Relaxed point defects in ZnHgSn2P4 (I-42m)

Each is one defect in a periodic cell, named by the atoms that it adds and removes. Nearby atoms may have rearranged, and its site needn't be the most stable one. Unless it was free, the lattice is the bulk crystal's, which may come from another functional.

One interstitial Sn atom (Hg6P24Sn13Zn6, charge +3, atomic moments summing to 0.6 μB), relaxed in r2SCAN:
49
Lattice="2.8772 -8.6315 -5.775 2.8772 8.6315 -5.775 8.6315 -2.8772 5.775" pbc="T T T"
Sn 8.628 -0.003 -8.659
Sn 6.029 -2.849 -8.523
P 4.226 -4.284 -7.243
P 7.38 -1.437 -7.005
P 4.339 1.663 -7.01
Zn 8.58 2.882 -5.768
Hg 5.758 -5.898 -5.676
Zn 2.869 -2.885 -5.749
Hg 5.768 0.029 -5.718
Zn 8.666 -2.859 -5.649
Zn 2.908 2.928 -5.641
P 7.18 -4.211 -4.453
P 4.158 -7.325 -4.367
P 4.24 -1.513 -4.44
P 10.027 -1.467 -4.371
P 7.272 1.541 -4.355
P 4.307 4.292 -4.378
P 13.169 -4.107 -4.187
Sn 11.508 -5.758 -3.228
Sn 8.353 -5.765 -2.868
Sn 2.903 -5.698 -2.875
Sn 5.724 -2.85 -2.913
Sn 2.883 -0.05 -2.918
Sn 8.636 0.014 -2.9
Sn 5.732 2.865 -2.888
Sn 11.573 -2.583 -2.756
P 10.141 -4.379 -1.476
P 4.426 -4.367 -1.387
P 1.396 -1.402 -1.396
P 7.133 -1.373 -1.42
P 10.263 1.284 -1.398
P 4.348 1.362 -1.415
P 7.019 4.477 -1.393
P 10.053 -10.256 -1.318
P 7.029 -7.16 -1.304
Hg 8.636 2.873 -0.605
Zn 5.691 -0.057 -0.151
Hg 8.638 -8.611 -0.016
Hg 2.935 -2.867 -0.02
Hg 8.516 -2.834 0.08
P 10.148 -7.136 1.349
P 10.177 -1.428 1.337
P 7.096 -4.438 1.377
P 4.4 -1.325 1.364
P 6.995 1.253 1.462
Sn 5.72 -2.889 2.834
Sn 8.674 -5.755 2.852
Sn 8.59 -0.284 2.909
Zn 8.678 -2.91 5.667

P in place of one Hg atom (Hg5P25Sn12Zn6, charge +3), loosely relaxed in r2SCAN:
48
Lattice="2.8772 -8.6315 -5.775 2.8772 8.6315 -5.775 8.6315 -2.8772 5.775" pbc="T T T"
Sn 5.652 -2.87 -8.638
P 4.225 -4.291 -7.15
P 7.134 -1.366 -6.969
P 4.393 1.395 -6.992
Hg 5.765 -5.752 -5.776
Zn 2.913 -2.873 -5.847
P 5.765 0.012 -5.776
Zn 8.66 -2.868 -5.676
Zn 2.852 2.865 -5.69
P 4.386 -1.363 -4.57
P 7.139 1.386 -4.555
P 4.249 -7.282 -4.41
P 7.285 -4.267 -4.401
P 13.03 -4.241 -4.432
P 10.109 -1.501 -4.377
P 4.207 4.31 -4.378
Sn 5.762 -8.547 -2.857
Sn 8.656 -5.772 -2.894
Sn 2.984 -5.741 -2.887
Sn 11.528 -2.967 -2.861
Sn 5.851 -2.851 -2.918
Sn 8.653 -0.082 -2.887
Sn 2.859 0.085 -2.928
Sn 5.659 2.885 -2.893
Sn 8.609 5.754 -2.874
P 10.145 -10.166 -1.379
P 7.162 -7.112 -1.351
P 4.4 -4.294 -1.406
P 1.404 -1.36 -1.438
P 7.107 -1.357 -1.352
P 4.378 1.347 -1.378
P 10.161 1.335 -1.409
P 7.074 4.383 -1.4
P 10.118 -4.402 -1.348
Zn 5.721 -5.758 -0.12
Zn 0.031 -0.006 -0.051
Hg 8.731 -8.587 -0.009
Hg 8.538 -2.963 0.026
Hg 2.856 -2.844 0.005
Zn 5.707 -0.015 0.028
Hg 8.609 2.849 -0.008
P 10.065 -1.389 1.339
P 10.214 -7.09 1.422
P 7.017 -4.47 1.4
P 4.33 -1.365 1.431
P 7.098 1.346 1.362
Sn 8.632 -5.75 2.876
Sn 8.59 -0.016 2.872

P in place of one Hg atom (Hg5P25Sn12Zn6, charge +1, atomic moments summing to 1.1 μB), loosely relaxed in r2SCAN:
48
Lattice="2.8772 -8.6315 -5.775 2.8772 8.6315 -5.775 8.6315 -2.8772 5.775" pbc="T T T"
Sn 5.724 -2.907 -8.67
P 4.236 -4.259 -7.151
P 7.237 -1.517 -7.118
P 4.331 1.46 -7.026
P 5.766 0.079 -5.926
Zn 2.969 -2.807 -5.809
Zn 8.563 2.816 -5.842
Hg 5.756 -5.734 -5.749
Zn 8.667 -2.86 -5.692
P 4.422 -1.304 -4.537
P 7.069 1.408 -4.526
P 4.246 -7.277 -4.388
P 7.285 -4.239 -4.373
P 13.038 -4.243 -4.401
P 10.074 -1.48 -4.365
P 4.233 4.247 -4.4
Sn 5.759 -8.623 -2.881
Sn 8.634 -5.773 -2.88
Sn 2.925 -5.737 -2.886
Sn 5.777 -2.856 -2.902
Sn 11.523 -2.937 -2.855
Sn 8.593 -0.052 -2.906
Sn 2.878 0.041 -2.912
Sn 5.699 2.888 -2.863
Sn 8.613 5.745 -2.879
P 10.14 -10.16 -1.371
P 7.123 -7.136 -1.362
P 4.393 -4.363 -1.38
P 1.371 -1.362 -1.404
P 10.143 1.326 -1.413
P 4.369 1.362 -1.355
P 7.093 4.409 -1.366
P 10.131 -4.41 -1.349
P 7.108 -1.379 -1.349
Hg 8.707 -8.578 0.005
Hg 8.566 -2.956 0.031
Hg 2.864 -2.866 -0.007
Zn 0.015 -0.001 -0.018
Zn 5.737 -0.004 0.009
Hg 8.633 2.863 -0.011
Zn 11.471 -0.013 0.066
P 10.22 -7.045 1.386
P 7.028 -4.474 1.393
P 4.374 -1.374 1.389
P 10.084 -1.387 1.373
P 7.108 1.36 1.375
Sn 8.628 -5.758 2.879
Sn 8.6 -0.004 2.891

P in place of one Zn atom (Hg6P25Sn12Zn5, charge +3), relaxed in r2SCAN:
48
Lattice="2.8772 -8.6315 -5.775 2.8772 8.6315 -5.775 8.6315 -2.8772 5.775" pbc="T T T"
Sn 5.834 -2.865 -8.7
Sn 8.649 -0.059 -8.654
Sn 5.67 2.902 -8.671
P 4.245 -4.148 -7.182
P 4.245 1.491 -7.161
P 7.243 -1.5 -7.14
Hg 5.781 -5.697 -5.925
Zn 8.571 -2.915 -5.783
Zn 8.609 2.865 -5.798
Hg 5.721 -0.009 -5.719
Hg 11.42 0.075 -5.638
Hg 5.85 5.694 -5.618
P 4.208 -7.294 -4.508
P 13.057 -4.189 -4.534
P 7.214 -4.266 -4.399
P 4.189 -1.514 -4.354
P 9.927 -1.535 -4.427
P 7.264 1.51 -4.413
P 4.237 4.195 -4.407
Sn 8.632 -5.741 -2.908
Sn 5.739 -2.871 -2.884
Sn 11.48 -2.802 -2.917
Sn 8.592 -0.016 -2.904
Sn 2.899 0.069 -2.866
Sn 5.769 2.853 -2.896
Sn 11.424 2.873 -2.865
Sn 8.639 5.676 -2.858
P 7.107 -7.112 -1.41
P 4.368 -4.409 -1.409
P 10.171 -4.378 -1.43
P 7.116 -1.381 -1.377
P 10.142 1.303 -1.384
P 7.081 4.38 -1.358
P 10.201 -10.168 -1.255
P 4.432 1.355 -1.347
P 1.329 -1.318 -1.242
Hg 8.595 2.809 -0.112
Zn 11.498 -5.702 -0.019
Hg 8.65 -2.881 -0.04
P 0.007 0.005 -0.004
Zn 5.815 0.001 -0.001
Zn 11.515 -0.026 -0.017
P 10.13 -7.033 1.38
P 7.123 -4.387 1.358
P 4.48 -1.353 1.416
P 10.148 -1.378 1.375
P 7.144 1.353 1.412
Sn 8.718 0.027 2.885

P in place of one Zn atom (Hg6P25Sn12Zn5, charge +1), loosely relaxed in r2SCAN:
48
Lattice="2.8772 -8.6315 -5.775 2.8772 8.6315 -5.775 8.6315 -2.8772 5.775" pbc="T T T"
Sn 8.568 -0.126 -8.729
Sn 5.646 2.795 -8.73
Sn 5.724 -2.906 -8.559
P 4.202 -4.281 -7.09
P 7.268 -1.542 -7.107
P 4.211 1.503 -7.114
Hg 5.789 -5.795 -5.884
Hg 5.776 0.024 -5.769
Zn 2.904 2.94 -5.79
Zn 8.618 -2.905 -5.728
Hg 11.423 0.002 -5.691
Hg 5.802 5.712 -5.719
P 4.17 -7.372 -4.588
P 7.231 -4.289 -4.401
P 4.266 -1.542 -4.444
P 7.282 1.535 -4.395
P 4.225 4.273 -4.352
P 9.97 -1.554 -4.33
P 13.06 -4.157 -4.208
Sn 2.981 0.072 -2.99
Sn 8.592 -5.795 -2.892
Sn 5.736 -2.903 -2.906
Sn 8.627 0.025 -2.867
Sn 5.806 2.925 -2.889
Sn 11.467 2.919 -2.865
Sn 8.651 5.73 -2.87
Sn 11.415 -2.927 -2.752
P 4.339 -4.456 -1.455
P 10.249 -10.078 -1.395
P 7.048 -7.191 -1.447
P 7.106 -1.376 -1.394
P 1.461 -1.227 -1.403
P 4.464 1.371 -1.413
P 10.034 -4.463 -1.298
P 10.136 1.413 -1.339
P 7.143 4.424 -1.334
Zn 5.738 -5.775 -0.058
Zn 11.479 -5.765 0.009
Hg 8.605 -2.84 0.026
Zn 5.807 0.022 -0.028
Hg 8.727 3.007 0.082
P 10.17 -1.325 1.329
P 7.132 1.433 1.334
P 10.098 -7.086 1.395
P 7.097 -4.39 1.363
P 4.465 -1.361 1.362
Sn 8.68 0.078 2.807
P 8.617 -2.92 5.584

Hg in place of one P atom (Hg7P23Sn12Zn6, charge +1, atomic moments summing to 1.1 μB), relaxed in r2SCAN:
48
Lattice="2.8772 -8.6315 -5.775 2.8772 8.6315 -5.775 8.6315 -2.8772 5.775" pbc="T T T"
Sn 5.784 -2.84 -8.675
Sn 8.744 -0.072 -8.553
Sn 5.694 2.997 -8.569
P 4.184 -4.17 -7.193
P 7.29 -1.554 -7.104
P 4.23 1.531 -7.114
Hg 5.95 -5.528 -6.115
Hg 5.762 -0.004 -5.785
Zn 8.621 -2.942 -5.722
Hg 11.52 -0.039 -5.655
Hg 5.745 5.772 -5.669
Hg 4.198 -7.319 -4.577
P 13.071 -4.167 -4.39
P 4.247 -1.515 -4.4
P 9.962 -1.54 -4.367
P 7.279 1.507 -4.411
P 4.231 4.226 -4.375
P 7.232 -4.285 -4.329
Sn 5.73 -2.862 -2.855
Sn 11.512 -2.847 -2.861
Sn 2.875 -0.002 -2.918
Sn 8.624 0.01 -2.876
Sn 5.791 2.871 -2.902
Sn 11.476 2.867 -2.913
Sn 8.612 5.725 -2.911
Sn 8.644 -5.784 -2.844
P 10.076 -10.109 -1.432
P 10.153 -4.38 -1.372
P 1.407 -1.438 -1.432
P 7.12 -1.356 -1.372
P 4.428 1.321 -1.4
P 10.151 1.366 -1.371
P 7.12 4.385 -1.365
P 7.169 -7.134 -1.304
P 4.388 -4.347 -1.312
Zn 11.318 5.558 -0.355
Zn 5.761 -5.756 -0.003
Zn 11.484 -5.725 0.027
Hg 8.625 -2.876 0
Zn 5.784 -0.006 0.017
Zn 11.492 0.011 0.019
Hg 8.654 2.89 0.009
P 10.123 -7.084 1.379
P 7.112 -4.39 1.366
P 4.429 -1.367 1.378
P 10.138 -1.363 1.378
P 7.126 1.383 1.377
Sn 8.626 0 2.861

Hg in place of one P atom (Hg7P23Sn12Zn6, charge +3), loosely relaxed in r2SCAN:
48
Lattice="2.8772 -8.6315 -5.775 2.8772 8.6315 -5.775 8.6315 -2.8772 5.775" pbc="T T T"
Hg 6.424 0.684 -9.645
Sn 5.784 -2.903 -8.648
Sn 8.857 -0.146 -8.455
Sn 5.606 3.127 -8.471
P 4.185 -4.218 -7.161
P 7.29 -1.561 -7.089
P 4.221 1.534 -7.105
Hg 5.949 -5.547 -6.054
Zn 2.878 -2.845 -5.767
Hg 5.766 0.005 -5.755
Zn 8.627 -2.958 -5.674
Zn 8.619 2.862 -5.734
Hg 5.728 5.749 -5.654
Hg 11.506 -0.073 -5.646
P 4.241 -1.515 -4.408
P 9.943 -1.528 -4.36
P 7.263 1.507 -4.385
P 4.241 4.207 -4.367
P 7.221 -4.286 -4.312
P 13.089 -4.158 -4.349
Sn 8.655 -5.773 -2.858
Sn 5.737 -2.836 -2.867
Sn 2.882 0.005 -2.926
Sn 8.609 0.011 -2.86
Sn 5.772 2.853 -2.872
Sn 11.471 2.871 -2.926
Sn 8.609 5.723 -2.92
Sn 11.457 -2.844 -2.845
P 10.067 -10.096 -1.439
P 10.139 -4.393 -1.355
P 1.434 -1.457 -1.441
P 7.113 -1.356 -1.357
P 4.4 1.311 -1.367
P 10.175 1.358 -1.38
P 7.102 4.416 -1.369
P 7.158 -7.109 -1.301
P 4.417 -4.355 -1.318
Zn 11.228 5.453 -0.491
Hg 8.61 2.854 -0.099
Hg 8.621 -2.87 -0.016
Zn 5.803 0.023 0.015
Zn 11.472 0.022 0.057
P 10.13 -7.093 1.337
P 4.414 -1.345 1.342
P 7.113 -4.381 1.354
P 10.131 -1.381 1.37
P 7.146 1.396 1.379
Sn 8.642 -0.004 2.848

Hg in place of one P atom (Hg7P23Sn12Zn6, charge -1), loosely relaxed in r2SCAN:
48
Lattice="2.8772 -8.6315 -5.775 2.8772 8.6315 -5.775 8.6315 -2.8772 5.775" pbc="T T T"
Sn 5.793 -2.806 -8.668
Sn 8.6 0.014 -8.63
Sn 5.784 2.853 -8.63
P 4.184 -4.128 -7.208
P 7.313 -1.584 -7.074
P 4.205 1.537 -7.069
Hg 5.918 -5.551 -6.18
Hg 5.761 -0.028 -5.811
Zn 8.605 -2.972 -5.699
Hg 5.795 5.811 -5.664
Hg 11.52 0.022 -5.635
Hg 4.232 -7.277 -4.753
P 13.101 -4.114 -4.4
P 9.976 -1.555 -4.362
P 4.251 -1.518 -4.376
P 7.301 1.498 -4.432
P 4.234 4.249 -4.377
P 7.212 -4.325 -4.327
Sn 2.873 -0.008 -2.893
Sn 8.628 -0.002 -2.878
Sn 11.489 2.849 -2.925
Sn 5.81 2.871 -2.93
Sn 8.6 5.74 -2.93
Sn 8.619 -5.808 -2.818
Sn 5.715 -2.904 -2.832
Sn 11.527 -2.841 -2.834
P 10.037 -10.107 -1.429
P 10.152 -4.39 -1.369
P 1.39 -1.452 -1.437
P 7.115 -1.361 -1.372
P 4.465 1.331 -1.419
P 10.144 1.365 -1.364
P 7.124 4.38 -1.371
P 7.158 -7.163 -1.302
P 4.357 -4.355 -1.292
Zn 5.78 -5.747 -0.038
Hg 8.623 -2.886 0.011
Zn 5.777 -0.021 0.043
Zn 11.481 0.006 0.04
Hg 8.675 2.92 0.036
Zn 11.464 -5.735 0.066
P 10.146 -7.099 1.442
P 7.104 -4.405 1.38
P 10.127 -1.356 1.411
P 4.424 -1.341 1.439
P 7.134 1.391 1.383
Sn 8.609 0.003 2.9
Zn 8.481 -3.012 5.368

Hg in place of one Sn atom (Hg7P24Sn11Zn6, charge -2), relaxed in r2SCAN:
48
Lattice="2.8772 -8.6315 -5.775 2.8772 8.6315 -5.775 8.6315 -2.8772 5.775" pbc="T T T"
Sn 5.748 -2.879 -8.662
P 7.271 -1.513 -7.162
P 4.238 -4.233 -7.131
P 4.217 1.508 -7.145
Zn 8.624 -2.878 -5.783
Hg 5.7 0.002 -5.801
Hg 5.729 -5.801 -5.728
P 4.227 -7.308 -4.411
P 7.253 -4.23 -4.397
P 13.016 -4.225 -4.387
P 4.246 -1.538 -4.372
P 9.993 -1.516 -4.405
P 7.278 1.516 -4.432
P 4.23 4.239 -4.41
Sn 5.726 -8.618 -2.941
Hg 2.88 -5.756 -2.895
Sn 8.606 -5.756 -2.887
Sn 2.886 -0.013 -2.878
Sn 8.646 0.019 -2.905
Sn 5.763 2.874 -2.92
Sn 5.741 -2.898 -2.829
Sn 11.512 -2.846 -2.849
P 7.087 -7.126 -1.399
P 4.41 -4.396 -1.369
P 10.134 -4.397 -1.398
P 1.366 -1.383 -1.381
P 7.144 -1.34 -1.387
P 4.411 1.372 -1.391
P 10.169 1.369 -1.39
P 7.115 4.384 -1.383
P 10.133 -10.15 -1.347
Hg 8.628 -8.568 0.028
Zn 5.763 -5.715 -0.027
Zn 11.467 -5.748 0.014
Hg 2.927 -2.894 -0.026
Hg 8.628 -2.884 0.009
Zn 0.033 -0.013 -0.008
Zn 5.762 -0.007 -0.007
Zn 11.503 -0.045 -0.015
Hg 8.649 2.87 0.007
P 10.143 -7.1 1.365
P 7.11 -4.391 1.401
P 4.404 -1.361 1.392
P 10.133 -1.36 1.41
P 7.115 1.357 1.393
Sn 8.673 -5.767 2.839
Sn 5.761 -2.868 2.893
Sn 8.622 -0.002 2.924

Hg in place of one Sn atom (Hg7P24Sn11Zn6, charge -1, atomic moments summing to 0.6 μB), relaxed in r2SCAN:
48
Lattice="2.8772 -8.6315 -5.775 2.8772 8.6315 -5.775 8.6315 -2.8772 5.775" pbc="T T T"
Sn 5.747 -2.876 -8.667
P 7.262 -1.512 -7.162
P 4.226 1.505 -7.161
P 4.244 -4.238 -7.14
Zn 8.625 -2.876 -5.783
Hg 5.701 0.002 -5.78
Zn 2.899 8.616 -5.766
Hg 5.741 -5.792 -5.739
P 4.229 -7.289 -4.428
P 7.256 -4.231 -4.401
P 13.009 -4.234 -4.393
P 4.24 -1.543 -4.373
P 9.991 -1.516 -4.41
P 7.269 1.515 -4.423
P 4.229 4.23 -4.409
Sn 5.715 -8.612 -2.922
Hg 2.873 -5.735 -2.872
Sn 8.619 -5.749 -2.894
Sn 11.51 -2.849 -2.858
Sn 2.889 -0.008 -2.884
Sn 8.646 0.014 -2.907
Sn 5.763 2.877 -2.911
Sn 8.637 5.754 -2.878
Sn 5.754 -2.887 -2.843
P 10.133 -10.156 -1.358
P 7.082 -7.105 -1.397
P 4.416 -4.396 -1.378
P 10.138 -4.396 -1.395
P 1.374 -1.385 -1.38
P 7.141 -1.338 -1.384
P 4.411 1.369 -1.387
P 10.171 1.359 -1.392
P 7.114 4.384 -1.382
Hg 8.626 -8.583 0.025
Zn 11.48 -5.752 0.002
Zn 5.758 -5.714 0.011
Hg 2.911 -2.89 0.008
Hg 8.633 -2.879 -0.001
Zn 5.76 -0.007 -0.004
Zn 11.507 -0.049 -0.007
Hg 8.647 2.863 0.004
P 10.14 -7.104 1.341
P 7.122 -4.385 1.397
P 4.399 -1.362 1.387
P 10.133 -1.367 1.406
P 7.111 1.354 1.389
Sn 8.668 -5.775 2.848
Sn 8.625 -0.002 2.913

Zn in place of one P atom (Hg6P23Sn12Zn7, charge +1), loosely relaxed in r2SCAN:
48
Lattice="2.8772 -8.6315 -5.775 2.8772 8.6315 -5.775 8.6315 -2.8772 5.775" pbc="T T T"
Zn 6.338 0.585 -9.708
Sn 8.615 -0.101 -8.742
Sn 5.83 -2.866 -8.566
P 4.177 -4.199 -7.136
P 4.233 1.579 -7.055
P 7.349 -1.56 -7.041
Hg 5.956 -5.526 -6.028
Hg 5.775 -0.005 -5.783
Zn 8.6 2.841 -5.829
Hg 11.418 0.042 -5.674
Zn 2.881 2.895 -5.683
Hg 5.829 5.701 -5.694
Zn 8.632 -2.932 -5.644
P 4.255 -1.512 -4.384
P 7.273 1.507 -4.374
P 7.248 -4.278 -4.283
P 13.215 -4.029 -4.264
P 9.982 -1.524 -4.323
P 4.257 4.25 -4.328
Sn 2.791 -5.758 -2.986
Sn 2.889 0.003 -2.904
Sn 5.796 2.873 -2.857
Sn 11.48 2.867 -2.923
Sn 8.615 -5.812 -2.816
Sn 5.704 -2.888 -2.825
Sn 11.487 -2.803 -2.76
Sn 8.62 0.01 -2.842
P 10.033 -10.065 -1.427
P 7.056 -7.201 -1.406
P 4.319 -4.451 -1.407
P 1.435 -1.454 -1.413
P 7.113 -1.368 -1.35
P 4.413 1.327 -1.35
P 10.129 -4.404 -1.349
P 10.192 1.36 -1.342
P 7.127 4.439 -1.34
Zn 11.226 5.492 -0.539
Hg 8.671 2.911 -0.079
Hg 8.611 -2.891 0.024
Zn 5.825 0.024 0.036
Zn 11.479 -5.713 0.052
P 4.461 -1.369 1.347
P 10.091 -7.069 1.352
P 7.083 -4.424 1.355
P 10.132 -1.371 1.398
P 7.173 1.431 1.391
Sn 5.738 -2.894 2.835
Sn 8.638 0.006 2.874

Zn in place of one P atom (Hg6P23Sn12Zn7, charge -1), loosely relaxed in r2SCAN:
48
Lattice="2.8772 -8.6315 -5.775 2.8772 8.6315 -5.775 8.6315 -2.8772 5.775" pbc="T T T"
Sn 8.594 -0.013 -8.656
Sn 5.758 2.837 -8.653
Sn 5.797 -2.811 -8.648
P 4.2 -4.161 -7.207
P 7.326 -1.577 -7.073
P 4.206 1.547 -7.069
Hg 5.624 -5.85 -6.023
Hg 5.767 -0.02 -5.809
Zn 8.585 -2.994 -5.695
Hg 11.493 0.024 -5.656
Zn 2.857 2.9 -5.731
Zn 4.199 -7.316 -4.45
P 7.144 -4.385 -4.402
P 13.177 -4.05 -4.398
P 9.966 -1.562 -4.363
P 4.248 -1.538 -4.414
P 7.298 1.509 -4.421
P 4.245 4.263 -4.372
Sn 8.597 -5.796 -2.866
Sn 5.722 -2.924 -2.873
Sn 2.905 -0.007 -2.922
Sn 8.63 0.004 -2.877
Sn 5.8 2.88 -2.908
Sn 11.537 -2.836 -2.842
P 10.082 -10.077 -1.421
P 10.141 -4.397 -1.4
P 1.423 -1.409 -1.425
P 7.109 -1.375 -1.391
P 4.436 1.346 -1.42
P 10.154 1.381 -1.363
P 7.137 4.395 -1.367
P 7.137 -7.166 -1.344
P 4.351 -4.377 -1.33
Zn 5.778 -5.75 -0.043
Zn 11.457 -5.752 0.02
Hg 8.628 -2.886 0
Zn 5.781 -0.002 0.002
Hg 8.722 2.971 0.039
Hg 2.941 -2.831 0.096
P 7.144 1.418 1.344
P 10.137 -7.098 1.428
P 7.11 -4.4 1.384
P 10.131 -1.355 1.397
P 4.45 -1.334 1.424
Sn 8.63 -5.756 2.871
Sn 5.75 -2.875 2.866
Sn 8.613 0.034 2.866
Zn 8.633 -2.86 5.436

Zn in place of one P atom (Hg6P23Sn12Zn7, charge -3), loosely relaxed in r2SCAN:
48
Lattice="2.8772 -8.6315 -5.775 2.8772 8.6315 -5.775 8.6315 -2.8772 5.775" pbc="T T T"
Sn 5.739 -2.853 -8.653
P 7.301 -1.535 -7.164
P 4.296 -4.238 -7.112
P 4.237 1.56 -7.142
Zn 2.904 -2.868 -5.754
Zn 8.669 -2.855 -5.81
Hg 5.748 -0.022 -5.839
Hg 5.812 -5.684 -5.572
Zn 4.179 -7.34 -4.695
P 7.304 1.505 -4.453
P 12.965 -4.252 -4.424
P 10.034 -1.489 -4.411
P 4.224 4.24 -4.389
P 7.38 -4.135 -4.315
P 4.253 -1.486 -4.345
Sn 5.651 -8.533 -3.016
Sn 3 -5.854 -3.013
Sn 11.537 -2.841 -2.871
Sn 8.64 0.002 -2.918
Sn 5.749 2.835 -2.924
Sn 8.633 -5.756 -2.824
Sn 5.756 -2.874 -2.838
Sn 2.869 0.017 -2.821
P 10.095 -10.209 -1.388
P 7.131 -7.145 -1.376
P 4.376 -4.375 -1.363
P 10.186 -4.37 -1.361
P 1.304 -1.385 -1.388
P 7.13 -1.327 -1.365
P 10.143 1.356 -1.388
P 7.105 4.363 -1.41
P 4.379 1.423 -1.337
Zn 5.785 -5.744 -0.074
Zn 11.382 5.649 -0.107
Hg 8.694 -8.573 0.005
Hg 8.636 -2.876 0.026
Hg 2.878 -2.846 -0.001
Zn 5.723 -0.005 0.015
Zn 11.491 -0.014 0.012
Hg 8.579 2.829 0.019
P 10.187 -7.107 1.394
P 7.102 -4.418 1.365
P 4.373 -1.366 1.388
P 10.141 -1.349 1.431
P 7.09 1.325 1.444
Sn 8.653 -5.783 2.84
Sn 5.721 -2.879 2.831
Sn 8.629 -0.011 2.975

Zn in place of one P atom (Hg6P23Sn12Zn7, charge +2, atomic moments summing to 0.6 μB), relaxed in r2SCAN:
48
Lattice="2.8772 -8.6315 -5.775 2.8772 8.6315 -5.775 8.6315 -2.8772 5.775" pbc="T T T"
Zn 6.247 0.511 -9.517
Sn 8.666 -0.061 -8.655
Sn 5.82 -2.884 -8.594
P 4.186 -4.203 -7.143
P 7.337 -1.559 -7.065
P 4.231 1.57 -7.083
Hg 5.963 -5.532 -6.038
Hg 5.768 -0.003 -5.792
Zn 8.619 2.858 -5.786
Zn 2.862 -2.839 -5.738
Hg 11.459 -0.002 -5.679
Zn 2.869 2.898 -5.688
Hg 5.792 5.721 -5.686
Zn 8.633 -2.937 -5.646
P 4.253 -1.51 -4.395
P 7.27 1.508 -4.387
P 4.256 4.236 -4.35
P 7.238 -4.274 -4.295
P 13.205 -4.039 -4.271
P 9.973 -1.52 -4.344
Sn 2.82 -5.693 -2.901
Sn 2.892 0.008 -2.916
Sn 8.612 0.008 -2.859
Sn 5.786 2.864 -2.872
Sn 8.629 -5.787 -2.832
Sn 5.719 -2.861 -2.842
Sn 11.469 -2.813 -2.789
P 10.059 -10.075 -1.428
P 7.096 -7.16 -1.366
P 4.363 -4.415 -1.373
P 1.444 -1.451 -1.426
P 7.113 -1.359 -1.351
P 4.412 1.325 -1.361
P 10.201 1.351 -1.372
P 7.109 4.444 -1.36
P 10.134 -4.398 -1.348
Zn 11.24 5.479 -0.507
Hg 8.581 2.819 -0.166
Hg 8.61 -2.88 0.008
Zn 5.81 0.022 0.03
P 10.119 -7.091 1.341
P 4.424 -1.348 1.346
P 7.098 -4.4 1.365
P 10.134 -1.376 1.384
P 7.156 1.411 1.398
Sn 8.618 -5.762 2.847
Sn 5.734 -2.88 2.844
Sn 8.65 0.003 2.865

Zn in place of one P atom (Hg6P23Sn12Zn7, charge -2, atomic moments summing to 0.5 μB), loosely relaxed in r2SCAN:
48
Lattice="2.8772 -8.6315 -5.775 2.8772 8.6315 -5.775 8.6315 -2.8772 5.775" pbc="T T T"
Sn 5.765 -2.832 -8.655
P 4.248 -4.191 -7.157
P 7.312 -1.554 -7.125
P 4.221 1.55 -7.108
Hg 5.747 -5.735 -5.811
Zn 8.637 -2.911 -5.758
Hg 5.759 -0.021 -5.824
Zn 2.864 -2.867 -5.749
Zn 4.201 -7.32 -4.593
P 7.272 -4.251 -4.363
P 13.046 -4.171 -4.415
P 4.251 -1.508 -4.376
P 10.005 -1.522 -4.387
P 7.305 1.507 -4.442
P 4.232 4.246 -4.38
Sn 5.682 -8.586 -2.954
Sn 2.941 -5.831 -2.951
Sn 5.743 -2.895 -2.854
Sn 11.534 -2.842 -2.856
Sn 2.884 0.006 -2.864
Sn 8.639 0.005 -2.901
Sn 5.782 2.861 -2.92
Sn 8.619 -5.775 -2.844
P 10.087 -10.143 -1.404
P 7.135 -7.156 -1.363
P 4.364 -4.378 -1.353
P 10.161 -4.38 -1.376
P 1.356 -1.392 -1.399
P 7.125 -1.347 -1.378
P 4.414 1.388 -1.384
P 10.147 1.366 -1.373
P 7.124 4.377 -1.386
Zn 5.781 -5.747 -0.062
Hg 8.631 -2.877 0.019
Hg 2.904 -2.847 0.044
Zn 5.74 -0.014 0.007
Zn 11.489 -0.001 0.027
Hg 8.638 2.881 0.037
Hg 8.659 -8.584 0.061
P 10.162 -7.097 1.417
P 7.108 -4.412 1.373
P 4.41 -1.36 1.409
P 10.136 -1.351 1.419
P 7.108 1.355 1.398
Sn 8.64 -5.769 2.86
Sn 5.738 -2.884 2.85
Sn 8.625 0.012 2.929
Zn 8.547 -2.932 5.576

Sn in place of one Hg atom (Hg5P24Sn13Zn6, charge +2), relaxed in r2SCAN:
48
Lattice="2.8772 -8.6315 -5.775 2.8772 8.6315 -5.775 8.6315 -2.8772 5.775" pbc="T T T"
Sn 5.696 -2.895 -8.681
P 4.236 -4.264 -7.153
P 7.266 -1.506 -7.14
P 4.255 1.516 -7.145
Hg 5.757 -5.752 -5.773
Sn 5.756 0.001 -5.772
Zn 8.651 -2.887 -5.733
P 4.24 -7.276 -4.409
P 7.274 -4.251 -4.399
P 13.021 -4.241 -4.422
P 4.239 -1.51 -4.408
P 10.032 -1.504 -4.398
P 7.265 1.514 -4.402
P 4.23 4.26 -4.398
Sn 5.785 -8.582 -2.905
Sn 8.642 -5.76 -2.891
Sn 2.932 -5.724 -2.92
Sn 5.811 -2.886 -2.872
Sn 11.494 -2.927 -2.905
Sn 8.663 -0.045 -2.858
Sn 2.843 0.05 -2.873
Sn 5.702 2.904 -2.858
Sn 8.626 5.757 -2.884
P 10.149 -10.16 -1.376
P 7.136 -7.115 -1.366
P 4.39 -4.359 -1.381
P 10.132 -4.389 -1.366
P 1.369 -1.367 -1.39
P 7.116 -1.358 -1.356
P 4.389 1.355 -1.366
P 10.156 1.357 -1.381
P 7.109 4.392 -1.379
Zn 11.505 -5.769 -0.052
Zn 5.757 -5.745 -0.059
Hg 8.671 -8.623 -0.018
Hg 2.869 -2.859 0.002
Hg 8.598 -2.91 0.02
Zn 5.74 -0.006 0.013
Zn 11.487 0 0.04
Hg 8.614 2.857 0.003
P 10.161 -7.105 1.381
P 7.079 -4.421 1.388
P 4.374 -1.368 1.387
P 10.11 -1.37 1.366
P 7.104 1.355 1.375
Sn 8.631 -5.751 2.88
Sn 8.607 -0.005 2.883
Zn 8.641 -2.883 5.752
